Relaxed structures: Fm-3m Pb(100) on P4/nmm AgLaOS(103)

10 cells of Pb(100) on 2 of AgLaOS(103), with [01-3] along [010]; the film is strained by +3.3% and −3.6% in the plane and +0.5% along its normal. The learned potential PET-MAD placed the film on the substrate, for up to three pairs of terminations. DFT then relaxed up to 6 Å on each side of the interface, with the rest of the substrate held and the rest of the film rigid, and the same atoms of each slab alone.

The interface (Ag32La32O32Pb50S32), relaxed in r2SCAN+rVV10:
178
Lattice="8.1043 0 0 0 15.1309 0 0 0 44.8" pbc="T T F"
O -0.001 13.474 7.238
O 4.051 13.474 7.238
S 2.023 2.947 7.321
S 6.075 2.947 7.321
La 4.05 0.669 7.572
La 8.102 0.669 7.572
Ag 2.028 5.27 7.698
Ag 6.08 5.27 7.698
S 0 10.248 8.143
S 4.052 10.248 8.143
La 2.024 12.724 8.121
La 6.076 12.724 8.121
O 2.027 15.017 8.492
O 6.08 15.017 8.492
Ag 4.049 7.759 8.694
Ag 8.101 7.759 8.694
Ag 2.026 9.504 9.547
Ag 6.079 9.504 9.547
S 2.022 6.552 9.72
S 6.074 6.552 9.72
O -0.001 1.45 9.764
O 4.051 1.45 9.764
La -0.001 3.775 9.889
La 4.051 3.775 9.889
La 2.025 0.726 10.727
La 6.077 0.726 10.727
S 0.003 13.379 10.656
S 4.055 13.379 10.656
O 2.027 3.122 10.886
O 6.079 3.122 10.886
Ag 0 10.782 10.925
Ag 4.052 10.782 10.925
O 0 4.802 12.04
O 4.053 4.802 12.04
Ag 2.026 12.383 12.091
Ag 6.078 12.383 12.091
La 0 7.152 12.281
La 4.052 7.152 12.281
S 2.026 9.694 12.254
S 6.078 9.694 12.254
S 0 1.516 13.08
S 4.052 1.516 13.08
La 2.026 4.058 13.053
La 6.078 4.058 13.053
O 2.026 6.419 13.271
O 6.078 6.419 13.271
Ag 0 13.984 13.271
Ag 4.052 13.984 13.271
Ag 2.026 0.481 14.477
Ag 6.078 0.481 14.477
O 0 8.046 14.477
O 4.052 8.046 14.477
La 0 10.407 14.694
La 4.052 10.407 14.694
S 2.026 12.949 14.667
S 6.078 12.949 14.667
S 0 4.771 15.493
S 4.052 4.771 15.493
La 2.026 7.313 15.466
La 6.078 7.313 15.466
Ag 0 2.109 15.683
Ag 4.052 2.109 15.683
O 2.026 9.674 15.683
O 6.078 9.674 15.683
Ag 2.026 3.737 16.89
Ag 6.078 3.737 16.89
O 0 11.302 16.89
O 4.052 11.302 16.89
S 2.026 1.074 17.08
S 6.078 1.074 17.08
La 0 13.663 17.107
La 4.052 13.663 17.107
S 0 8.027 17.906
S 4.052 8.027 17.906
La 2.026 10.569 17.879
La 6.078 10.569 17.879
Ag 0 5.364 18.096
Ag 4.052 5.364 18.096
O 2.026 12.93 18.096
O 6.078 12.93 18.096
Ag 2.026 6.992 19.302
Ag 6.078 6.992 19.302
O 0 14.557 19.302
O 4.052 14.557 19.302
La 0 1.788 19.519
La 4.052 1.788 19.519
S 2.026 4.329 19.492
S 6.078 4.329 19.492
S 8.095 11.269 20.319
La 2.026 13.813 20.308
La 6.081 13.819 20.312
S 4.068 11.286 20.36
O 2.035 1.054 20.503
O 6.075 1.062 20.494
Ag 4.049 8.739 20.579
Ag 8.1 8.721 20.562
O 0.002 2.686 21.685
O 4.05 2.676 21.714
La 4.052 5.025 21.836
La 8.097 5.024 21.829
Ag 1.997 10.588 21.797
S 2.029 7.585 21.88
S 6.068 7.593 21.877
Ag 6.103 10.573 21.867
La 2.019 1.904 22.681
La 6.088 1.898 22.697
S 0.013 14.54 22.666
O 6.068 4.326 22.85
O 2.026 4.303 22.863
S 4.117 14.545 22.877
Ag 4.009 12.102 23.465
Ag 8.064 12.212 23.571
O 4.049 5.968 24.086
O 8.095 5.957 24.06
La 8.097 8.312 24.136
La 4.036 8.304 24.233
S 2.015 10.665 24.323
S 6.101 10.751 24.394
Ag 5.886 13.837 24.843
La 2.017 5.185 24.963
La 6.086 5.193 24.968
S 8.056 2.594 25.064
Ag 0.387 14.863 25.13
S 4.137 2.652 25.219
O 6.086 7.627 25.233
O 1.982 7.572 25.255
Ag 3.428 0.1 25.361
Ag 2.217 12.751 25.786
Pb 6.324 1.422 26.804
Pb 7.555 12.297 26.971
Pb 6.247 8.708 27.343
Pb 1.456 7.748 27.569
Pb 3.424 10.433 27.616
Pb 4.599 13.516 27.631
Pb 1.513 15.058 27.744
Pb 2.934 2.949 27.808
Pb 0.008 4.609 27.967
Pb 4.314 6.108 28.037
Pb 5.529 3.712 29.91
Pb 2.134 12.729 29.941
Pb 7.069 14.2 30.007
Pb 3.926 0.595 30.115
Pb 6.994 6.761 30.147
Pb 0.484 9.827 30.216
Pb 5.465 11.26 30.163
Pb 0.487 2.201 30.272
Pb 2.148 5.276 30.32
Pb 3.794 8.356 30.291
Pb 6.261 1.46 32.569
Pb 3.019 2.973 32.569
Pb 7.881 4.486 32.569
Pb 4.64 5.999 32.569
Pb 1.398 7.512 32.569
Pb 6.261 9.025 32.569
Pb 3.019 10.538 32.569
Pb 7.881 12.052 32.569
Pb 4.64 13.565 32.569
Pb 1.398 15.078 32.569
Pb 3.827 0.703 35.141
Pb 0.585 2.216 35.141
Pb 5.448 3.729 35.141
Pb 2.206 5.242 35.141
Pb 7.069 6.755 35.141
Pb 3.827 8.268 35.141
Pb 0.585 9.781 35.141
Pb 5.448 11.294 35.141
Pb 2.206 12.807 35.141
Pb 7.069 14.32 35.141
Pb 6.262 1.457 37.522
Pb 3.02 2.971 37.522
Pb 7.883 4.484 37.522
Pb 4.641 5.997 37.522
Pb 1.399 7.51 37.522
Pb 6.262 9.023 37.522
Pb 3.02 10.536 37.522
Pb 7.883 12.049 37.522
Pb 4.641 13.562 37.522
Pb 1.399 15.075 37.522

The strained slab of Fm-3m Pb(100) alone (Pb50), relaxed in r2SCAN+rVV10:
50
Lattice="8.1043 0 0 0 15.1309 0 0 0 23.04" pbc="T T F"
Pb 6.265 1.457 6.695
Pb 3.023 2.97 6.695
Pb 7.886 4.484 6.695
Pb 4.644 5.997 6.695
Pb 1.402 7.51 6.695
Pb 6.265 9.023 6.695
Pb 3.023 10.536 6.695
Pb 7.886 12.049 6.695
Pb 4.644 13.562 6.695
Pb 1.402 15.075 6.695
Pb 3.833 0.7 8.988
Pb 0.591 2.213 8.988
Pb 5.454 3.726 8.988
Pb 2.212 5.239 8.988
Pb 7.074 6.752 8.988
Pb 3.833 8.265 8.988
Pb 0.591 9.778 8.988
Pb 5.454 11.291 8.988
Pb 2.212 12.805 8.988
Pb 7.074 14.318 8.988
Pb 6.265 1.457 11.513
Pb 3.023 2.97 11.513
Pb 7.886 4.483 11.513
Pb 4.644 5.997 11.513
Pb 1.403 7.51 11.513
Pb 6.265 9.023 11.513
Pb 3.023 10.536 11.513
Pb 7.886 12.049 11.513
Pb 4.644 13.562 11.513
Pb 1.403 15.075 11.513
Pb 3.831 0.7 14.085
Pb 0.59 2.213 14.085
Pb 5.452 3.726 14.085
Pb 2.211 5.239 14.085
Pb 7.073 6.752 14.085
Pb 3.831 8.266 14.085
Pb 0.59 9.779 14.085
Pb 5.452 11.292 14.085
Pb 2.211 12.805 14.085
Pb 7.073 14.318 14.085
Pb 6.266 1.455 16.466
Pb 3.025 2.968 16.466
Pb 7.887 4.481 16.466
Pb 4.646 5.994 16.466
Pb 1.404 7.507 16.466
Pb 6.266 9.02 16.466
Pb 3.025 10.534 16.466
Pb 7.887 12.047 16.466
Pb 4.646 13.56 16.466
Pb 1.404 15.073 16.466

The interface (Ag32La32O32Pb50S32), relaxed in r2SCAN+rVV10:
178
Lattice="8.1043 0 0 0 15.1309 0 0 0 44.8" pbc="T T F"
Ag 4.051 3.941 6.795
Ag 8.103 3.941 6.795
S 2.024 3 7.54
S 6.076 3 7.54
O 0 13.352 7.671
O 4.053 13.352 7.671
La 0 0.513 7.941
La 4.052 0.513 7.941
S 0.002 10.127 8.567
S 4.055 10.127 8.567
La 2.024 12.592 8.584
La 6.076 12.592 8.584
O 2.027 14.96 8.84
O 6.079 14.96 8.84
Ag 0.002 7.534 9.081
Ag 4.054 7.534 9.081
O 0 1.502 10.015
O 4.052 1.502 10.015
S 2.028 6.321 10.037
S 6.08 6.321 10.037
Ag 2.027 9.245 9.965
Ag 6.079 9.245 9.965
La 4.05 3.901 10.23
La 8.102 3.901 10.23
S 0.002 13.4 11.005
S 4.054 13.4 11.005
La 2.025 0.782 11.06
La 6.077 0.782 11.06
O 2.027 3.135 11.196
O 6.079 3.135 11.196
Ag 4.051 10.757 11.175
Ag 8.103 10.757 11.175
O 0.001 4.78 12.393
O 4.053 4.78 12.393
Ag 2.025 12.338 12.422
Ag 6.077 12.338 12.422
La 0 7.152 12.616
La 4.052 7.152 12.616
S 2.026 9.694 12.588
S 6.078 9.694 12.588
S 0 1.516 13.415
S 4.052 1.516 13.415
La 2.026 4.058 13.388
La 6.078 4.058 13.388
O 2.026 6.419 13.605
O 6.078 6.419 13.605
Ag 0 13.984 13.605
Ag 4.052 13.984 13.605
Ag 2.026 0.481 14.811
Ag 6.078 0.481 14.811
O 0 8.046 14.811
O 4.052 8.046 14.811
La 0 10.407 15.028
La 4.052 10.407 15.028
S 2.026 12.949 15.001
S 6.078 12.949 15.001
S 0 4.771 15.828
S 4.052 4.771 15.828
La 2.026 7.313 15.8
La 6.078 7.313 15.8
Ag 0 2.109 16.018
Ag 4.052 2.109 16.018
O 2.026 9.674 16.018
O 6.078 9.674 16.018
Ag 2.026 3.737 17.224
Ag 6.078 3.737 17.224
O 0 11.302 17.224
O 4.052 11.302 17.224
S 2.026 1.074 17.414
S 6.078 1.074 17.414
La 0 13.663 17.441
La 4.052 13.663 17.441
S 0 8.027 18.24
S 4.052 8.027 18.24
La 2.026 10.569 18.213
La 6.078 10.569 18.213
Ag 0 5.364 18.43
Ag 4.052 5.364 18.43
O 2.026 12.93 18.43
O 6.078 12.93 18.43
Ag 2.026 6.992 19.637
Ag 6.078 6.992 19.637
O 0 14.557 19.637
O 4.052 14.557 19.637
S 2.026 4.329 19.827
S 6.078 4.329 19.827
La 0 1.788 19.854
La 4.052 1.788 19.854
S 0.009 11.286 20.649
La 2.026 13.809 20.641
La 6.077 13.813 20.644
S 4.042 11.286 20.654
O 2.027 1.044 20.846
O 6.077 1.046 20.847
Ag 0.014 8.713 20.896
Ag 4.054 8.712 20.909
O 0.003 2.687 22.019
O 4.056 2.688 22.02
Ag 6.074 10.531 22.049
Ag 2.037 10.549 22.107
La 0.01 5.041 22.159
La 4.07 5.05 22.165
S 2.046 7.603 22.232
S 6.092 7.606 22.228
La 2.028 1.926 23.01
La 6.08 1.933 23.023
O 2.041 4.325 23.162
O 6.086 4.337 23.171
S 4.036 14.522 23.228
S 8.072 14.531 23.205
Ag 8.067 12.106 23.76
Ag 4.025 12.147 23.962
O 0.024 5.964 24.392
O 4.088 5.992 24.41
La 0.044 8.281 24.526
S 1.998 10.68 24.639
S 6.069 10.662 24.58
La 4.067 8.285 24.65
Ag 1.927 14.038 24.972
Ag 6.059 14.109 25.018
La 2.061 5.146 25.29
La 6.115 5.18 25.306
S 4.031 2.772 25.415
S 8.027 2.738 25.461
O 2.031 7.541 25.639
O 6.147 7.598 25.652
Ag 1.897 1.356 26.372
Ag 5.934 1.436 26.486
Pb 6.298 11.781 27.134
Pb 1.443 11.88 27.165
Pb 3.914 14.34 27.277
Pb 7.946 14.791 27.439
Pb 6.592 8.303 27.872
Pb 1.763 7.385 28.021
Pb 0.415 4.097 28.326
Pb 3.755 10.005 28.325
Pb 3.548 2.576 28.37
Pb 4.653 5.711 28.502
Pb 6.091 3.326 30.42
Pb 2.673 12.426 30.505
Pb 4.493 0.205 30.579
Pb 0.978 1.693 30.597
Pb 0.953 9.439 30.637
Pb 5.89 10.924 30.632
Pb 7.601 13.738 30.551
Pb 7.518 6.364 30.653
Pb 2.571 4.846 30.789
Pb 4.252 7.87 30.765
Pb 6.717 1.03 33.011
Pb 3.475 2.543 33.011
Pb 0.234 4.057 33.011
Pb 5.096 5.57 33.011
Pb 1.854 7.083 33.011
Pb 6.717 8.596 33.011
Pb 3.475 10.109 33.011
Pb 0.234 11.622 33.011
Pb 5.096 13.135 33.011
Pb 1.854 14.648 33.011
Pb 4.283 0.273 35.584
Pb 1.041 1.786 35.584
Pb 5.904 3.299 35.584
Pb 2.662 4.812 35.584
Pb 7.525 6.326 35.584
Pb 4.283 7.839 35.584
Pb 1.041 9.352 35.584
Pb 5.904 10.865 35.584
Pb 2.662 12.378 35.584
Pb 7.525 13.891 35.584
Pb 6.718 1.028 37.964
Pb 3.476 2.541 37.964
Pb 0.235 4.054 37.964
Pb 5.097 5.567 37.964
Pb 1.856 7.08 37.964
Pb 6.718 8.594 37.964
Pb 3.476 10.107 37.964
Pb 0.235 11.62 37.964
Pb 5.097 13.133 37.964
Pb 1.856 14.646 37.964
